Relaxed point defects in Zr3O3N2 (Cmcm)

Each is one defect in a periodic cell, named by the atoms that it adds and removes. Nearby atoms may have rearranged, and its site needn't be the most stable one. Unless it was free, the lattice is the bulk crystal's, which may come from another functional.

One interstitial F atom (FN20O30Zr30, atomic moments summing to 0.7 μB), loosely relaxed in r2SCAN:
81
Lattice="0 -10.6429 0 0 0 10.6465 -10.1203 -5.3215 0" pbc="T T T"
N -2.905 -2.732 0.235
Zr -8.13 -12.154 0.631
Zr -1.988 -6.909 0.635
Zr -6.051 -6.817 0.639
Zr -10.095 -6.897 0.685
N -10.098 -12.838 0.847
Zr -4.241 -11.992 0.763
N -6.134 -12.764 0.889
N -8.085 -7.432 0.865
N -4.028 -7.423 0.853
O -9.922 -15.514 1.232
O -8.039 -10.167 1.238
O -1.753 -4.958 1.204
O -4.185 -10.052 1.271
O -6.036 -4.834 1.271
F -1.929 -1.131 1.795
Zr -2.06 -3.28 2.462
Zr -10.088 -13.973 2.672
O -8.09 -13.26 2.703
Zr -8.08 -8.612 2.686
Zr -4.04 -8.55 2.697
O -10.095 -8.002 2.661
O -1.995 -7.968 2.672
O -6.057 -7.892 2.684
Zr -6.086 -3.279 2.726
O -4.095 -2.544 2.71
O -2.051 -4.844 4.011
O -10.085 -15.519 4.098
O -8.056 -10.181 4.109
O -4.052 -10.165 4.108
O -6.052 -4.84 4.13
N -10.091 -12.799 4.497
N -6.054 -12.775 4.537
N -8.084 -7.463 4.494
N -4.027 -7.433 4.514
N -2.014 -2.181 4.462
Zr -8.076 -12.163 4.74
Zr -3.997 -12.168 4.721
Zr -6.063 -6.837 4.726
Zr -1.988 -6.826 4.694
Zr -0.017 -1.553 4.684
Zr -10.085 -14.449 5.936
Zr -8.076 -9.11 5.949
Zr -4.03 -9.118 5.94
Zr -2.002 -3.807 5.87
Zr -6.029 -3.778 5.979
N -1.997 -8.535 6.139
N -8.056 -13.826 6.201
N -10.105 -8.511 6.162
N -6.052 -8.488 6.174
N -4.008 -3.164 6.206
O -10.1 -5.797 6.549
O -1.97 -5.809 6.535
O -8.078 -11.103 6.584
O -3.97 -11.102 6.603
O -6.049 -5.771 6.578
O -10.083 -13.374 7.986
Zr -8.063 -12.688 8.005
Zr -3.969 -12.66 8.017
O -8.06 -7.99 7.973
O -4.03 -8.034 7.989
Zr -1.986 -7.436 7.962
Zr -10.084 -7.332 7.97
Zr -6.047 -7.327 7.985
O -1.968 -2.741 8.009
O -5.99 -13.352 8.056
O -8.11 -11.102 9.428
O -2.028 -5.928 9.38
O -6.069 -5.755 9.439
O -0.07 -0.506 9.449
O -4.13 -11.087 9.479
N -8.07 -13.823 9.814
N -1.998 -8.576 9.808
N -10.009 -8.494 9.8
N -6.051 -8.452 9.817
Zr -1.745 -3.996 9.905
N -3.977 -3.204 9.931
Zr -10.079 -14.489 10.046
Zr -8.025 -9.113 10.042
Zr -4.041 -9.086 10.021
Zr -6.061 -3.786 10.086

One interstitial F atom (FN20O30Zr30, charge +2, atomic moments summing to 0.7 μB), loosely relaxed in r2SCAN:
81
Lattice="0 -10.6429 0 0 0 10.6465 -10.1203 -5.3215 0" pbc="T T T"
Zr -8.104 -12.131 0.659
Zr -4.198 -12.07 0.707
Zr -9.91 -6.794 0.663
Zr -6.02 -6.811 0.66
Zr -1.958 -6.837 0.678
N -10.086 -12.778 0.906
N -6.081 -12.709 0.896
N -8.031 -7.418 0.9
N -3.996 -7.429 0.877
F -1.969 -1.922 0.959
O -5.946 -4.808 1.242
O -2.02 -4.734 1.173
O -10.1 -15.487 1.282
O -8.057 -10.144 1.263
O -4.043 -10.144 1.302
O -3.958 -2.575 2.619
O -0.01 -2.622 2.617
Zr -10.084 -13.926 2.725
O -8.059 -13.283 2.711
Zr -8.051 -8.612 2.724
Zr -4.016 -8.559 2.721
O -6.041 -7.919 2.713
O -1.986 -7.899 2.716
Zr -6.054 -3.282 2.712
Zr -1.981 -3.359 2.806
O -10.082 -15.487 4.141
O -8.059 -10.16 4.132
O -4.002 -10.137 4.139
O -6.035 -4.827 4.135
O -1.975 -4.841 4.13
N -10.073 -12.769 4.538
N -6.009 -12.76 4.497
N -8.085 -7.45 4.515
N -4.019 -7.43 4.542
N -1.985 -2.147 4.514
Zr -8.05 -12.152 4.748
Zr -4.007 -12.127 4.717
Zr -1.979 -6.853 4.775
Zr -10.085 -6.82 4.76
Zr -6.051 -6.82 4.758
Zr -10.06 -14.419 5.992
Zr -8.071 -9.106 5.993
Zr -4.032 -9.07 5.983
Zr -6.019 -3.774 5.986
Zr -1.99 -3.772 6.029
N -8.03 -13.795 6.209
N -10.098 -8.474 6.226
N -6.056 -8.467 6.208
N -1.984 -8.488 6.199
N -4.003 -3.115 6.185
O -8.07 -11.087 6.59
O -4.01 -11.08 6.593
O -10.081 -5.767 6.597
O -6.034 -5.754 6.602
O -2.001 -5.765 6.604
O -10.08 -13.363 8.017
Zr -8.062 -12.639 8.026
Zr -4.013 -12.587 7.961
O -8.068 -8.028 8.041
O -4.017 -7.988 8.035
Zr -1.974 -7.365 8.014
Zr -10.061 -7.299 8.031
Zr -6.054 -7.316 8.037
O -1.982 -2.62 8.044
O -6.015 -13.224 8.062
N -4.002 -4.137 9.152
O -1.666 -5.839 9.442
O -8.114 -11.075 9.456
O -4.042 -11.096 9.495
O -10.008 -5.753 9.471
O -6.3 -5.803 9.484
N -8.065 -13.792 9.846
N -6.036 -8.481 9.862
N -1.989 -8.472 9.866
N -10.095 -8.435 9.901
Zr -1.897 -3.935 9.913
Zr -6.073 -3.808 10.03
N -3.941 -3.128 10.046
Zr -10.079 -14.41 10.071
Zr -8.041 -9.111 10.057
Zr -4.014 -9.074 10.072

One interstitial F atom (FN40O60Zr60, charge -1), loosely relaxed in r2SCAN:
161
Lattice="8.0963 10.6429 0 -8.0963 0 -10.6465 -4.0481 10.6429 10.6465" pbc="T T T"
N -2.004 8.514 -9.8
O 0.024 11.108 -9.408
Zr -8.092 2.035 -7.983
O -6.072 2.715 -7.983
Zr -1.972 7.364 -7.984
O -4.036 8.017 -7.982
O -6.081 5.803 -6.554
O -4.047 11.11 -6.558
O 0.024 11.106 -6.558
O -2.011 5.797 -6.549
N -8.098 3.186 -6.165
N -4.047 3.219 -6.158
N -6.073 8.521 -6.166
N -2.004 8.513 -6.166
Zr 0.038 9.103 -5.96
Zr -6.077 3.816 -5.935
Zr -2.016 3.812 -5.934
Zr -4.037 9.119 -5.948
Zr -2.026 14.445 -5.937
Zr -4.048 1.559 -4.695
Zr -6.074 6.867 -4.71
Zr -2.014 6.863 -4.707
Zr -4.046 12.173 -4.709
Zr 0.006 12.169 -4.711
N -2.024 2.16 -4.477
N -8.102 7.477 -4.492
N -4.042 7.473 -4.49
N 0.002 7.479 -4.47
N -2.017 12.784 -4.485
N 2.022 12.805 -4.483
O -6.077 4.875 -4.09
O -2.007 4.872 -4.085
O -4.034 10.186 -4.096
O 0.028 10.185 -4.099
O 4.047 10.219 -4.058
O -2.033 15.504 -4.092
O -4.048 2.655 -2.653
Zr -2.017 3.301 -2.656
O -10.121 7.968 -2.673
O -6.069 7.968 -2.678
O -2.023 7.966 -2.66
Zr -8.097 8.627 -2.665
Zr -4.047 8.627 -2.661
Zr 0.001 8.631 -2.659
Zr 4.05 8.625 -2.657
O -4.046 13.274 -2.665
O -0.001 13.266 -2.66
Zr -6.069 13.939 -2.667
Zr -2.021 13.931 -2.659
Zr 2.016 13.942 -2.655
O 2.022 7.968 -2.643
O -8.098 10.219 -1.262
O -6.12 4.857 -1.241
O -2.024 4.866 -1.228
O 2.011 4.875 -1.231
O -4.076 10.18 -1.222
O -0.013 10.192 -1.224
O 4.058 10.185 -1.213
O -6.051 15.513 -1.233
O -1.984 15.496 -1.244
N -8.096 7.473 -0.86
N -4.047 7.472 -0.851
N -2.018 2.145 -0.839
N -0.006 7.479 -0.831
N 4.053 7.472 -0.829
N -6.073 12.8 -0.842
N -2.03 12.783 -0.838
N 2.027 12.788 -0.838
N -4.044 18.122 -0.847
Zr 0.007 1.528 -0.611
Zr -6.067 6.851 -0.625
Zr -2.029 6.859 -0.611
Zr 2.021 6.867 -0.612
Zr -8.097 12.201 -0.625
Zr -4.053 12.167 -0.612
Zr -0.001 12.18 -0.609
Zr 4.05 12.174 -0.613
Zr -6.061 17.505 -0.613
Zr -2.031 17.493 -0.625
Zr -2.025 3.802 0.618
Zr 2.02 3.816 0.614
Zr -4.084 9.098 0.639
Zr -0.012 9.125 0.627
Zr 4.059 9.12 0.63
Zr -8.096 9.17 0.603
Zr -6.063 14.454 0.613
Zr -2.035 14.454 0.619
Zr 2.032 14.456 0.621
Zr -4.01 19.746 0.64
N -0.002 3.186 0.845
N -6.101 8.472 0.839
N -2.042 8.51 0.845
N 2.022 8.521 0.845
N -4.05 13.813 0.841
N -0.002 13.841 0.838
N 4.052 13.819 0.84
N -8.095 13.862 0.837
N -1.995 19.115 0.84
O -2.023 5.791 1.231
O 2.014 5.803 1.233
O -4.068 11.1 1.236
O -0.006 11.122 1.237
O 4.051 11.113 1.239
O -8.097 11.162 1.213
O -6.059 16.44 1.232
O -2.218 16.427 1.185
O 2.218 16.428 1.185
Zr -6.252 7.296 2.662
Zr -2.073 7.359 2.663
Zr 2.02 7.374 2.662
O -4.096 8.003 2.662
O -0.015 8.024 2.661
Zr -8.097 12.709 2.662
Zr -4.054 12.672 2.662
Zr -0.003 12.7 2.662
Zr 4.049 12.679 2.663
O -2.031 13.346 2.662
O 6.075 13.336 2.662
O -6.074 13.353 2.663
O 2.026 13.352 2.662
F 0.001 16.747 2.652
Zr -1.846 17.94 2.662
O -3.999 18.651 2.664
O -0.001 19.128 2.664
O -2.025 5.79 4.093
O -4.066 11.101 4.087
O -0.008 11.123 4.083
O -8.096 11.163 4.114
O -2.211 16.428 4.138
O 2.212 16.427 4.138
N -6.101 8.472 4.485
N -2.042 8.51 4.479
N -4.05 13.814 4.483
N -0.002 13.841 4.485
N 4.052 13.818 4.486
N -1.995 19.116 4.485
Zr -4.085 9.099 4.684
Zr -0.012 9.126 4.695
Zr -2.035 14.454 4.703
Zr 2.032 14.455 4.704
Zr 0 19.814 4.723
Zr -2.031 6.857 5.937
Zr -4.053 12.168 5.936
Zr -0.002 12.179 5.933
Zr -2.03 17.495 5.949
Zr 2.032 17.494 5.949
N -2.03 12.786 6.163
N 2.026 12.786 6.161
N 0 18.115 6.185
N 4.048 18.117 6.172
O -4.079 10.184 6.544
O -0.01 10.19 6.537
O -1.989 15.5 6.566
O 1.985 15.499 6.565
O -4.046 13.276 7.987
O 0 13.287 7.979
Zr -2.025 13.942 7.98
O 2.028 18.613 7.997
Zr 4.05 19.276 7.984
O -4.015 10.188 9.426
N -2.025 12.805 9.809

One interstitial Ni atom (N20NiO30Zr30, charge +2, atomic moments summing to 1.8 μB), loosely relaxed in r2SCAN:
81
Lattice="0 -10.6429 0 0 0 10.6465 -10.1203 -5.3215 0" pbc="T T T"
Zr -8.226 -12.233 0.556
Zr -3.898 -12.231 0.555
Zr -10.083 -6.846 0.603
Zr -6.061 -6.832 0.615
Zr -2.04 -6.846 0.602
N -8.076 -7.483 0.82
N -4.048 -7.483 0.82
N -0.044 -7.492 0.825
N -1.96 -2.172 0.825
N -6.062 -12.526 0.858
Ni -6.065 -10.645 1.2
O -7.911 -10.195 1.229
O -4.219 -10.195 1.228
O -0.01 -10.188 1.209
O -1.987 -4.866 1.209
O -6.059 -4.784 1.173
O -8.093 -13.279 2.617
O -6.062 -7.93 2.645
O -4.03 -2.634 2.616
Zr -8.113 -8.554 2.698
Zr -4.013 -8.554 2.697
Zr 0.001 -8.634 2.661
O -10.111 -7.936 2.66
O -2.013 -7.94 2.656
Zr -6.065 -3.275 2.68
Zr -2.006 -3.313 2.662
O -10.113 -15.497 4.083
O -8.086 -10.155 4.065
O -4.023 -10.156 4.064
O -2.001 -4.854 4.084
O -6.058 -4.824 4.059
N -10.104 -12.783 4.463
N -6.062 -12.766 4.452
N -8.083 -7.435 4.476
N -4.04 -7.436 4.475
N -2.019 -2.141 4.465
Zr -8.1 -12.155 4.686
Zr -4.024 -12.156 4.686
Zr -6.062 -6.819 4.703
Zr -1.997 -6.835 4.699
Zr -0.007 -1.514 4.7
Zr -10.11 -14.436 5.93
Zr -8.092 -9.106 5.929
Zr -4.032 -9.107 5.927
Zr -6.061 -3.771 5.928
Zr -2.013 -3.793 5.932
N -8.085 -13.801 6.147
N -10.109 -8.493 6.147
N -6.062 -8.473 6.15
N -2.016 -8.493 6.147
N -4.04 -3.158 6.147
O -8.079 -11.094 6.535
O -4.056 -11.094 6.535
O -6.064 -5.766 6.542
O -2.004 -5.779 6.543
O -0.009 -0.456 6.544
O -10.105 -13.348 7.975
O -6.062 -13.315 7.974
Zr -8.096 -12.652 7.952
Zr -4.025 -12.652 7.954
O -8.083 -8.013 7.977
O -4.041 -8.014 7.977
Zr -6.06 -7.338 7.953
Zr -1.999 -7.342 7.958
O -2.019 -2.705 7.974
Zr -0.002 -2.021 7.958
O -8.211 -11.095 9.413
O -3.912 -11.092 9.411
O -10.088 -5.795 9.398
O -6.066 -5.764 9.393
O -2.045 -5.795 9.397
N -8.078 -13.816 9.807
N -10.112 -8.504 9.781
N -6.063 -8.518 9.806
N -2.012 -8.505 9.782
N -4.043 -3.171 9.807
Zr -8.111 -9.087 9.956
Zr -4.016 -9.086 9.954
Zr -0.02 -9.146 9.995
Zr -6.061 -3.813 9.967
Zr -1.983 -3.826 9.997

One interstitial Ni atom (N20NiO30Zr30, charge +4, atomic moments summing to 1.7 μB), loosely relaxed in r2SCAN:
81
Lattice="0 -10.6429 0 0 0 10.6465 -10.1203 -5.3215 0" pbc="T T T"
Zr -8.084 -12.184 0.599
Zr -4.07 -12.143 0.604
Zr -2.025 -6.864 0.603
Zr -5.988 -6.784 0.633
Zr -0.133 -1.57 0.568
N -10.116 -12.827 0.814
N -6.08 -12.758 0.809
N -4.046 -7.455 0.836
N -2.053 -2.155 0.834
O -8.091 -10.104 1.125
O -4.03 -10.165 1.209
N -8.13 -7.021 1.247
O -2.076 -4.874 1.198
O -6.012 -4.809 1.227
O -9.796 -15.569 1.37
Zr -8.127 -8.752 2.636
Zr -4.046 -8.643 2.642
Zr -6.048 -3.237 2.649
O -4.063 -2.569 2.65
Zr -10.116 -13.845 2.664
O -8.088 -13.148 2.654
O -6.077 -8.036 2.662
O -2.021 -7.946 2.66
Ni -8.625 -5.91 2.659
Zr -2.067 -3.372 2.653
O -0.045 -2.853 2.661
O -9.817 -15.535 3.977
N -8.161 -6.995 4.036
O -4.017 -10.157 4.098
O -2.084 -4.867 4.114
O -6.008 -4.817 4.065
O -8.102 -10.092 4.175
N -10.114 -12.8 4.496
N -6.079 -12.758 4.491
N -4.048 -7.44 4.47
N -2.059 -2.143 4.468
Zr -5.981 -6.803 4.636
Zr -8.08 -12.171 4.702
Zr -4.075 -12.138 4.696
Zr -2.016 -6.85 4.711
Zr -0.161 -1.533 4.754
Zr -4.072 -9.117 5.942
Zr -6.046 -3.784 5.929
Zr -10.104 -14.413 5.962
Zr -2.056 -3.827 5.957
N -8.089 -13.807 6.143
Zr -8.094 -9.218 6.071
N -10.069 -8.453 6.103
N -2.046 -8.514 6.148
N -6.161 -8.432 6.07
N -4.031 -3.167 6.156
O -4.104 -11.089 6.55
O -6.067 -5.772 6.516
O -0.132 -0.442 6.53
O -8.084 -11.114 6.603
O -1.985 -5.797 6.563
O -6.054 -13.351 7.974
Zr -8.069 -12.735 7.975
Zr -4.043 -12.65 7.976
O -0.004 -8.098 7.979
O -8.114 -8.03 7.972
O -4.11 -8.025 7.973
Zr -2.049 -7.376 7.979
Zr -6.088 -7.284 7.966
O -1.988 -2.726 7.975
Zr -0.024 -1.993 7.979
O -8.091 -11.123 9.35
O -4.102 -11.091 9.401
O -6.062 -5.764 9.41
O -1.996 -5.806 9.396
O -0.117 -0.457 9.446
N -8.093 -13.815 9.804
N -10.065 -8.469 9.842
N -2.044 -8.522 9.802
N -4.028 -3.171 9.793
Zr -8.089 -9.225 9.87
N -6.161 -8.429 9.863
Zr -10.106 -14.424 9.986
Zr -4.076 -9.116 10.011
Zr -6.046 -3.776 10.014
Zr -2.055 -3.833 9.997

One interstitial Ni atom (N20NiO30Zr30, charge -2), loosely relaxed in r2SCAN:
81
Lattice="0 -10.6429 0 0 0 10.6465 -10.1203 -5.3215 0" pbc="T T T"
Zr -4.077 -12.216 0.619
Zr -8.122 -12.136 0.595
Zr -6.032 -6.856 0.61
Zr -0.01 -1.532 0.615
Zr -1.966 -6.899 0.664
N -10.086 -12.864 0.842
N -6.102 -12.811 0.798
N -4.025 -7.498 0.815
N -8.08 -7.444 0.791
N -2.036 -2.17 0.819
O -4.027 -10.217 1.212
O -0.218 -10.207 1.155
O -8.096 -10.133 1.201
O -5.955 -4.869 1.176
O -2.007 -4.888 1.21
O -8.092 -12.921 2.617
Zr -3.987 -8.646 2.646
Zr -8.086 -8.542 2.623
O -6.028 -7.988 2.637
O -2.035 -7.904 2.64
Zr -6.279 -3.346 2.644
Zr -2.063 -3.319 2.639
O -4.086 -2.663 2.632
O -0.017 -2.686 2.62
Zr -9.852 -14.202 2.719
Ni -7.934 -5.506 3.626
O -4.081 -10.218 4.079
O -8.092 -10.111 4.074
O -5.979 -4.914 4.078
O -1.996 -4.891 4.061
O -0.662 -10.113 4.177
N -8.054 -7.319 4.446
N -2.057 -2.171 4.433
N -10.067 -12.839 4.468
N -6.106 -12.832 4.476
N -3.984 -7.522 4.48
Zr -1.969 -6.894 4.643
Zr -0.03 -1.402 4.602
Zr -4.071 -12.22 4.651
Zr -8.103 -12.129 4.712
Zr -5.979 -6.895 4.736
Zr -4.012 -9.151 5.928
Zr -8.109 -9.061 5.879
Zr -0.023 -9.108 5.937
Zr -6.096 -3.806 5.924
Zr -2.006 -3.797 5.892
N -4.054 -3.209 6.142
N 0 -3.141 6.105
N -8.092 -13.788 6.198
N -6.046 -8.543 6.172
N -2.021 -8.481 6.188
O -4.024 -11.141 6.529
O -8.108 -11.048 6.547
O -10.052 -5.773 6.528
O -1.996 -5.78 6.524
O -6.012 -5.803 6.563
Zr -10.112 -7.345 7.944
O -6.063 -13.323 7.968
Zr -8.094 -12.655 7.977
Zr -4.038 -12.693 7.957
O -8.093 -7.995 7.963
O -4.034 -8.023 7.983
O -0.007 -7.982 7.976
Zr -6.053 -7.375 7.978
Zr -2.021 -7.322 7.978
O -2.016 -2.702 7.953
O -8.122 -11.076 9.387
O -4.061 -11.131 9.398
O -10.095 -5.796 9.383
O -6.077 -5.804 9.395
O -1.995 -5.791 9.416
N -8.096 -13.827 9.767
N -6.058 -8.52 9.789
N -2.021 -8.506 9.783
N -4.042 -3.204 9.776
N -0.002 -3.177 9.777
Zr -8.095 -9.096 10
Zr -4.03 -9.136 10.02
Zr -0.012 -9.115 10.007
Zr -6.073 -3.799 10.005
Zr -2.016 -3.812 10.016

One interstitial Ni atom (N20NiO30Zr30, charge -4), loosely relaxed in r2SCAN:
81
Lattice="0 -10.6429 0 0 0 10.6465 -10.1203 -5.3215 0" pbc="T T T"
Zr -6.077 -6.87 0.614
Zr -8.121 -12.066 0.747
Zr -10.082 -6.877 0.673
Zr -2.081 -6.883 0.683
Zr -4.03 -12.06 0.757
N -8.074 -7.528 0.84
N -4.092 -7.54 0.836
N -0.028 -7.469 0.854
N -2.006 -2.148 0.868
N -6.081 -12.668 0.972
O -8.691 -10.11 1.09
O -3.444 -10.105 1.082
O -10.107 -15.517 1.223
O -6.083 -4.864 1.215
O -2.04 -4.881 1.22
Ni -6.039 -11.237 2.64
O -8.17 -13.492 2.664
Zr -4.323 -9.058 2.658
Zr -7.879 -8.977 2.655
Zr -0.076 -8.645 2.659
O -10.11 -7.901 2.659
O -2.021 -7.867 2.66
O -6.088 -7.814 2.661
Zr -6.075 -3.32 2.661
Zr -1.965 -3.336 2.66
O -3.989 -2.901 2.672
O -10.111 -15.517 4.097
O -6.085 -4.866 4.111
O -2.036 -4.88 4.1
O -8.682 -10.111 4.227
O -3.456 -10.111 4.237
N -6.083 -12.668 4.354
N -8.073 -7.532 4.479
N -4.091 -7.54 4.484
N -0.031 -7.469 4.466
N -2.003 -2.148 4.454
Zr -8.122 -12.069 4.569
Zr -4.033 -12.068 4.554
Zr -10.082 -6.877 4.645
Zr -2.083 -6.883 4.639
Zr -6.076 -6.873 4.706
Zr -10.094 -14.388 5.915
Zr -2.07 -3.75 5.913
Zr -6.078 -3.742 5.87
Zr -8.159 -9.069 5.979
Zr -4.005 -9.073 5.981
N -8.085 -13.762 6.133
N -4.077 -3.128 6.133
N -6.084 -8.489 6.21
N -1.995 -8.448 6.206
N -0.048 -3.127 6.204
O -7.999 -11.072 6.538
O -4.172 -11.079 6.535
O -10.106 -5.738 6.54
O -2.064 -5.738 6.541
O -6.086 -5.73 6.557
O -10.084 -13.256 7.983
O -6.082 -13.327 7.982
Zr -8.058 -12.62 7.982
Zr -4.101 -12.623 7.981
O -8.138 -7.923 7.984
O -4.03 -7.924 7.982
Zr -6.082 -7.304 7.983
Zr -1.988 -7.269 7.984
O -2.079 -2.617 7.981
Zr -0.054 -1.947 7.983
O -7.998 -11.072 9.428
O -4.175 -11.079 9.436
O -10.112 -5.736 9.425
O -6.084 -5.73 9.417
O -2.064 -5.737 9.426
N -8.085 -13.762 9.832
N -6.086 -8.487 9.757
N -1.996 -8.447 9.761
N -4.077 -3.127 9.831
N -0.05 -3.125 9.762
Zr -8.158 -9.069 9.989
Zr -4.006 -9.071 9.985
Zr -10.093 -14.387 10.052
Zr -6.076 -3.739 10.1
Zr -2.072 -3.75 10.054

One interstitial Ni atom (N20NiO30Zr30, charge -3, atomic moments summing to 0.6 μB), loosely relaxed in r2SCAN:
81
Lattice="0 -10.6429 0 0 0 10.6465 -10.1203 -5.3215 0" pbc="T T T"
Zr -4.084 -12.226 0.621
Zr -8.125 -12.14 0.612
Zr -6.032 -6.85 0.613
Zr -0.017 -1.543 0.594
Zr -1.96 -6.91 0.668
N -10.087 -12.872 0.846
N -6.104 -12.819 0.799
N -4.027 -7.506 0.81
N -8.085 -7.429 0.779
N -2.04 -2.179 0.811
O -4.018 -10.225 1.212
O -0.177 -10.231 1.156
O -8.101 -10.118 1.208
O -5.916 -4.876 1.154
O -1.998 -4.892 1.211
O -8.092 -12.821 2.635
Zr -3.978 -8.65 2.645
Zr -8.086 -8.522 2.629
O -6.023 -7.998 2.633
O -2.051 -7.874 2.638
Zr -6.327 -3.363 2.649
Zr -2.064 -3.313 2.642
O -4.073 -2.656 2.63
O -0.014 -2.653 2.623
Zr -9.803 -14.233 2.748
Ni -7.926 -5.424 3.7
O -4.089 -10.225 4.076
O -8.104 -10.097 4.075
O -0.745 -10.121 4.135
O -5.9 -4.919 4.058
O -2 -4.891 4.06
N -2.062 -2.175 4.437
N -10.079 -12.827 4.473
N -6.108 -12.833 4.478
N -3.985 -7.534 4.48
N -8.055 -7.287 4.456
Zr -4.08 -12.231 4.645
Zr -1.966 -6.9 4.649
Zr -0.024 -1.376 4.604
Zr -8.107 -12.136 4.707
Zr -5.977 -6.89 4.728
Zr -10.105 -14.437 5.9
Zr -4.004 -9.16 5.921
Zr -8.109 -9.058 5.873
Zr -6.127 -3.81 5.901
Zr -2.011 -3.798 5.885
N -4.062 -3.217 6.139
N -0.004 -3.145 6.1
N -8.089 -13.749 6.244
N -6.043 -8.545 6.163
N -2.013 -8.493 6.186
O -4.021 -11.149 6.529
O -10.07 -5.776 6.528
O -2.001 -5.786 6.528
O -8.113 -11.03 6.555
O -6.007 -5.807 6.557
Zr -10.118 -7.357 7.933
O -2.021 -2.713 7.948
O -6.062 -13.319 7.977
Zr -4.047 -12.704 7.95
Zr -8.099 -12.645 7.992
O -8.092 -7.994 7.965
O -4.033 -8.038 7.981
O -0.005 -7.981 7.985
Zr -6.051 -7.381 7.972
Zr -2.012 -7.342 7.973
O -8.116 -11.066 9.405
O -4.07 -11.138 9.398
O -6.074 -5.809 9.38
O -1.998 -5.802 9.415
O -0.004 -0.484 9.37
N -8.097 -13.839 9.77
N -6.056 -8.524 9.786
N -2.02 -8.519 9.787
N -4.041 -3.209 9.775
N -0.006 -3.191 9.766
Zr -8.091 -9.093 10.006
Zr -4.028 -9.142 10.021
Zr -0.003 -9.123 10.023
Zr -6.076 -3.805 10.003
Zr -2.021 -3.823 10.015

One interstitial Ni atom (N20NiO30Zr30, charge -1, atomic moments summing to 0.7 μB), loosely relaxed in r2SCAN:
81
Lattice="0 -10.6429 0 0 0 10.6465 -10.1203 -5.3215 0" pbc="T T T"
Zr -8.095 -12.206 0.594
Zr -4.051 -12.206 0.594
Zr -6.075 -6.895 0.624
Zr -2.02 -6.877 0.612
Zr -0.008 -1.554 0.615
N -10.109 -12.815 0.837
N -6.072 -12.835 0.815
N -8.126 -7.464 0.795
N -4.022 -7.466 0.798
N -2.039 -2.177 0.836
Ni -6.068 -9.746 0.9
O -8.072 -10.225 1.207
O -4.072 -10.227 1.207
O -0.008 -10.203 1.218
O -6.067 -4.871 1.228
O -2.001 -4.882 1.218
O -8.094 -13.287 2.649
Zr -7.936 -8.586 2.635
Zr -4.215 -8.585 2.635
Zr -0.03 -8.628 2.647
O -10.094 -7.97 2.649
Zr -1.999 -3.307 2.648
O -2.05 -7.978 2.65
Zr -6.075 -3.312 2.655
O -4.05 -2.645 2.651
O -6.074 -7.482 2.765
O -10.102 -15.523 4.074
O -8.066 -10.173 4.08
O -4.062 -10.174 4.08
O -2.029 -4.882 4.074
O -6.065 -4.831 4.13
N -6.073 -12.773 4.473
N -8.09 -7.471 4.517
N -4.059 -7.47 4.516
N -0.004 -7.479 4.46
N -2.023 -2.159 4.46
Zr -8.097 -12.168 4.678
Zr -4.05 -12.169 4.678
Zr -10.106 -6.876 4.676
Zr -2.042 -6.879 4.675
Zr -6.075 -6.811 4.771
Zr -10.116 -14.455 5.913
Zr -8.091 -9.122 5.921
Zr -4.047 -9.123 5.919
Zr -6.069 -3.781 5.945
Zr -2.022 -3.813 5.913
N -8.098 -13.83 6.14
N -4.041 -3.188 6.14
N -6.069 -8.511 6.198
N -2.018 -8.523 6.152
N -0.002 -3.2 6.152
O -8.103 -11.121 6.536
O -4.055 -11.121 6.536
O -2.024 -5.802 6.534
O -0.011 -0.479 6.535
O -6.08 -5.765 6.631
O -10.111 -13.366 7.958
O -6.07 -13.329 7.966
Zr -8.099 -12.691 7.96
Zr -4.036 -12.691 7.959
O -8.114 -8.022 7.994
O -4.029 -8.022 7.995
Zr -6.069 -7.394 8.019
Zr -1.997 -7.363 7.964
O -2.03 -2.723 7.958
Zr -0.02 -2.04 7.966
O -8.21 -11.14 9.384
O -3.94 -11.141 9.383
O -6.078 -5.836 9.421
O -2.027 -5.806 9.399
O -0.013 -0.483 9.4
N -8.086 -13.853 9.779
N -6.072 -8.657 9.816
N -1.981 -8.507 9.786
N -4.052 -3.211 9.778
N -0.04 -3.185 9.785
Zr -10.109 -14.466 10.021
Zr -8.142 -9.144 9.975
Zr -4 -9.145 9.975
Zr -6.069 -3.834 10.027
Zr -2.029 -3.825 10.021
